Relaxed crystal structures

K2LaNb5O15 (P4/mbm), relaxed in r2SCAN:
{"group": "P4/mbm", "cell": {"a": 12.623, "c": 3.92}, "sites": [["K", "4g", 0.1709, 0.6709, 0], ["La", "2a", 0, 0, 0], ["Nb", "2c", 0, 0.5, 0.5], ["Nb", "8j", 0.0763, 0.2145, 0.5], ["O", "2d", 0, 0.5, 0], ["O", "4h", 0.2838, 0.7838, 0.5], ["O", "8i", 0.0789, 0.1936, 0], ["O", "8j", 0.0016, 0.6571, 0.5], ["O", "8j", 0.0607, 0.8664, 0.5]]}

KNaNb2O6 (R3), relaxed in r2SCAN:
{"group": "R3", "cell": {"a": 5.626, "c": 13.892}, "sites": [["K", "3a", 0, 0, 0.006], ["Na", "3a", 0, 0, 0.4912], ["Nb", "3a", 0, 0, 0.2502], ["Nb", "3a", 0, 0, 0.7507], ["O", "9b", -0.1424, 0.1904, 0.1811], ["O", "9b", -0.1802, 0.1557, 0.6828]]}

KTlNb2O6 (R3m), relaxed in r2SCAN:
{"group": "R3m", "cell": {"a": 5.739, "c": 14.135}, "sites": [["K", "3a", 0, 0, 0.006], ["Tl", "3a", 0, 0, 0.5057], ["Nb", "3a", 0, 0, 0.2494], ["Nb", "3a", 0, 0, 0.7493], ["O", "9b", -0.1643, 0.1643, 0.1832], ["O", "9b", -0.1648, 0.1648, 0.6837]]}

K2NbVO6 (R3m), relaxed in r2SCAN:
{"group": "R3m", "cell": {"a": 5.586, "c": 13.835}, "sites": [["K", "3a", 0, 0, 0.006], ["K", "3a", 0, 0, 0.5059], ["Nb", "3a", 0, 0, 0.2454], ["V", "3a", 0, 0, 0.7438], ["O", "9b", -0.1675, 0.1675, 0.1816], ["O", "9b", -0.1579, 0.1579, 0.6861]]}

KAgNb2O6 (R3), relaxed in r2SCAN:
{"group": "R3", "cell": {"a": 5.629, "c": 13.896}, "sites": [["K", "3a", 0, 0, 0.006], ["Ag", "3a", 0, 0, 0.502], ["Nb", "3a", 0, 0, 0.25], ["Nb", "3a", 0, 0, 0.7502], ["O", "9b", -0.13, 0.202, 0.1806], ["O", "9b", -0.1842, 0.1505, 0.6818]]}

K3Nb3MoO12 (R3m), relaxed in r2SCAN:
{"group": "R3m", "cell": {"a": 11.246, "c": 6.924}, "sites": [["K", "9b", 0.4997, -0.4997, 0.013], ["Mo", "3a", 0, 0, 0.4915], ["Nb", "9b", 0.4949, -0.4949, 0.5011], ["O", "9b", -0.0806, 0.0806, 0.3695], ["O", "9b", 0.4153, -0.4153, 0.3548], ["O", "18c", 0.4139, 0.0794, 0.3653]]}

KNbMoO6 (R3m), relaxed in r2SCAN:
{"group": "R3m", "cell": {"a": 5.565, "c": 13.722}, "sites": [["K", "3a", 0, 0, 0.006], ["Nb", "3a", 0, 0, 0.2456], ["Mo", "3a", 0, 0, 0.7487], ["O", "9b", -0.1685, 0.1685, 0.1812], ["O", "9b", -0.1626, 0.1626, 0.6859]]}

KNbWO6 (R3m), relaxed in r2SCAN:
{"group": "R3m", "cell": {"a": 5.546, "c": 13.675}, "sites": [["K", "3a", 0, 0, 0.006], ["Nb", "3a", 0, 0, 0.247], ["W", "3a", 0, 0, 0.7501], ["O", "9b", -0.169, 0.169, 0.1794], ["O", "9b", -0.1635, 0.1635, 0.6835]]}

KNbWO6 (Cm), relaxed in r2SCAN:
{"group": "Cm", "cell": {"a": 5.433, "b": 5.424, "c": 8.596, "beta": 89.24}, "sites": [["K", "2a", 0.015, 0, -0.01], ["Nb", "2a", 0.5049, 0, 0.2694], ["W", "2a", 0.5454, 0, 0.7147], ["O", "2a", 0.5065, 0, -0.079], ["O", "2a", 0.5024, 0, 0.4793], ["O", "4b", 0.2567, 0.2503, 0.2156], ["O", "4b", 0.2631, 0.2487, 0.7026]]}
